Relaxed crystal structures

NaHf2TaN4 (R-3m), relaxed in r2SCAN:
{"group": "R-3m", "cell": {"a": 3.194, "c": 32.591}, "sites": [["Na", "3a", 0, 0, 0], ["Ta", "3b", 0, 0, 0.5], ["Hf", "6c", 0, 0, 0.2487], ["N", "6c", 0, 0, 0.3872], ["N", "6c", 0, 0, 0.1285]]}

Hf3Os2Sn2 (I4/mmm), relaxed in r2SCAN:
{"group": "I4/mmm", "cell": {"a": 3.208, "c": 27.678}, "sites": [["Hf", "2a", 0, 0, 0], ["Hf", "4e", 0, 0, 0.1184], ["Os", "4e", 0, 0, 0.4401], ["Sn", "4e", 0, 0, 0.3011]]}

BiHf3N2 (P63/mmc), relaxed in r2SCAN:
{"group": "P6_3/mmc", "cell": {"a": 3.236, "c": 20.553}, "sites": [["Hf", "2a", 0, 0, 0], ["Hf", "4f", "1/3", "2/3", 0.127], ["Bi", "2b", 0, 0, 0.25], ["N", "4f", "1/3", "2/3", 0.5609]]}

PbHf3N2 (P63/mmc), relaxed in r2SCAN:
{"group": "P6_3/mmc", "cell": {"a": 3.209, "c": 20.541}, "sites": [["Hf", "2a", 0, 0, 0], ["Hf", "4f", "1/3", "2/3", 0.128], ["Pb", "2b", 0, 0, 0.25], ["N", "4f", "1/3", "2/3", 0.5614]]}

Hf3Ta2N6 (P-3m1), relaxed in r2SCAN:
{"group": "P-3m1", "cell": {"a": 3.14, "c": 15.642}, "sites": [["Hf", "1a", 0, 0, 0], ["N", "2d", "1/3", "2/3", 0.0808], ["Hf", "2d", "2/3", "1/3", 0.171], ["N", "2d", "1/3", "2/3", 0.2625], ["Ta", "2c", 0, 0, 0.3461], ["N", "2d", "2/3", "1/3", 0.4025]]}

Hf3Ti2N6 (R-3m), relaxed in PBEsol:
{"group": "R-3m", "cell": {"a": 3.278, "c": 41.019}, "sites": [["Hf", "3a", 0, 0, 0], ["Hf", "6c", 0, 0, 0.2695], ["Ti", "6c", 0, 0, 0.1361], ["N", "6c", 0, 0, 0.3647], ["N", "6c", 0, 0, 0.0878], ["N", "6c", 0, 0, 0.1904]]}

Hf3V2N6 (R-3m), relaxed in PBEsol:
{"group": "R-3m", "cell": {"a": 3.257, "c": 39.878}, "sites": [["Hf", "3a", 0, 0, 0], ["Hf", "6c", 0, 0, 0.2653], ["V", "6c", 0, 0, 0.142], ["N", "6c", 0, 0, 0.365], ["N", "6c", 0, 0, 0.0897], ["N", "6c", 0, 0, 0.193]]}

Ca3Hf6N8 (P-3m1), relaxed in PBEsol:
{"group": "P-3m1", "cell": {"a": 3.228, "c": 24.706}, "sites": [["Ca", "1a", 0, 0, 0], ["N", "2d", "1/3", "2/3", 0.0643], ["Hf", "2d", "2/3", "1/3", 0.1112], ["N", "2c", 0, 0, 0.1646], ["Hf", "2d", "1/3", "2/3", 0.2173], ["N", "2d", "2/3", "1/3", 0.269], ["Hf", "2c", 0, 0, 0.3217], ["N", "2d", "1/3", "2/3", 0.3711], ["Ca", "2d", "2/3", "1/3", 0.4301]]}

Hf3Ti2N6 (P63/mmc), relaxed in r2SCAN:
{"group": "P6_3/mmc", "cell": {"a": 3.272, "c": 27.913}, "sites": [["Hf", "2c", "1/3", "2/3", 0.25], ["N", "4e", 0, 0, 0.2003], ["Hf", "4f", "2/3", "1/3", 0.1543], ["N", "4f", "1/3", "2/3", 0.1174], ["Ti", "4f", "1/3", "2/3", 0.0472], ["N", "4f", "2/3", "1/3", 0.0357]]}

Hf12Ti5N18 (P-3m1), relaxed in r2SCAN:
{"group": "P-3m1", "cell": {"a": 3.18, "c": 45.456}, "sites": [["Ti", "1a", 0, 0, 0], ["N", "2d", "1/3", "2/3", 0.027], ["Hf", "2d", "2/3", "1/3", 0.0546], ["N", "2c", 0, 0, 0.0825], ["Hf", "2d", "1/3", "2/3", 0.1134], ["N", "2c", 0, 0, 0.1445], ["Hf", "2d", "2/3", "1/3", 0.1721], ["N", "2d", "1/3", "2/3", 0.1993], ["Ti", "2c", 0, 0, 0.2281], ["N", "2d", "1/3", "2/3", 0.2569], ["Hf", "2d", "2/3", "1/3", 0.2843], ["N", "2c", 0, 0, 0.3115], ["Hf", "2d", "1/3", "2/3", 0.3427], ["N", "2c", 0, 0, 0.3733], ["Hf", "2d", "2/3", "1/3", 0.4021], ["N", "2d", "1/3", "2/3", 0.4257], ["Ti", "2d", "1/3", "2/3", 0.4689], ["N", "2d", "2/3", "1/3", 0.4776]]}

Y4Hf5N10 (R-3m), relaxed in PBEsol:
{"group": "R-3m", "cell": {"a": 3.388, "c": 76.234}, "sites": [["Hf", "3a", 0, 0, 0], ["N", "6c", 0, 0, 0.3175], ["Y", "6c", 0, 0, 0.3682], ["N", "6c", 0, 0, 0.0542], ["Hf", "6c", 0, 0, 0.2632], ["N", "6c", 0, 0, 0.4184], ["Y", "6c", 0, 0, 0.1073], ["N", "6c", 0, 0, 0.2127], ["Hf", "6c", 0, 0, 0.1862], ["N", "6c", 0, 0, 0.1533]]}

Y9Hf10N20 (P-3m1), relaxed in r2SCAN:
{"group": "P-3m1", "cell": {"a": 3.349, "c": 53.059}, "sites": [["Y", "1a", 0, 0, 0], ["N", "2d", "1/3", "2/3", 0.0281], ["Hf", "2d", "2/3", "1/3", 0.0511], ["N", "2c", 0, 0, 0.0742], ["Y", "2d", "1/3", "2/3", 0.1022], ["N", "2d", "2/3", "1/3", 0.1303], ["Hf", "2c", 0, 0, 0.1534], ["N", "2d", "1/3", "2/3", 0.1763], ["Y", "2d", "2/3", "1/3", 0.2044], ["N", "2c", 0, 0, 0.2326], ["Hf", "2d", "1/3", "2/3", 0.2556], ["N", "2d", "2/3", "1/3", 0.2785], ["Y", "2c", 0, 0, 0.3065], ["N", "2d", "1/3", "2/3", 0.3349], ["Hf", "2d", "2/3", "1/3", 0.3582], ["N", "2c", 0, 0, 0.38], ["Y", "2d", "1/3", "2/3", 0.4126], ["N", "2d", "2/3", "1/3", 0.4325], ["Hf", "2d", "2/3", "1/3", 0.4707], ["N", "2d", "1/3", "2/3", 0.4802]]}

Y9Hf10N20 (P-1), relaxed in r2SCAN:
{"group": "P-1", "cell": {"a": 7.429, "b": 8.762, "c": 9.354, "alpha": 57.14, "beta": 88.79, "gamma": 88.7}, "sites": [["Y", "2i", 0.2929, 0.9035, 0.8057], ["Y", "2i", 0.6012, 0.8003, 0.5994], ["Y", "2i", 0.9037, 0.7053, 0.3919], ["Y", "2i", 0.196, 0.6089, 0.1963], ["Y", "1e", 0.5, 0.5, 0], ["Hf", "1b", 0, 0, 0.5], ["Hf", "2i", 0.2974, 0.9041, 0.2927], ["Hf", "2i", 0.6083, 0.8032, 0.0976], ["Hf", "2i", 0.901, 0.7036, 0.9016], ["Hf", "2i", 0.2002, 0.6042, 0.6982], ["Hf", "1h", 0.5, 0.5, 0.5], ["N", "2i", 0.0176, 0.0085, 0.2615], ["N", "2i", 0.3247, 0.9039, 0.0587], ["N", "2i", 0.6117, 0.8068, 0.8552], ["N", "2i", 0.9128, 0.7053, 0.6537], ["N", "2i", 0.2129, 0.6074, 0.4537], ["N", "2i", 0.5112, 0.5056, 0.2557], ["N", "2i", 0.8137, 0.4037, 0.0543], ["N", "2i", 0.1184, 0.3196, 0.8511], ["N", "2i", 0.4097, 0.2066, 0.6558], ["N", "2i", 0.712, 0.1053, 0.4533]]}
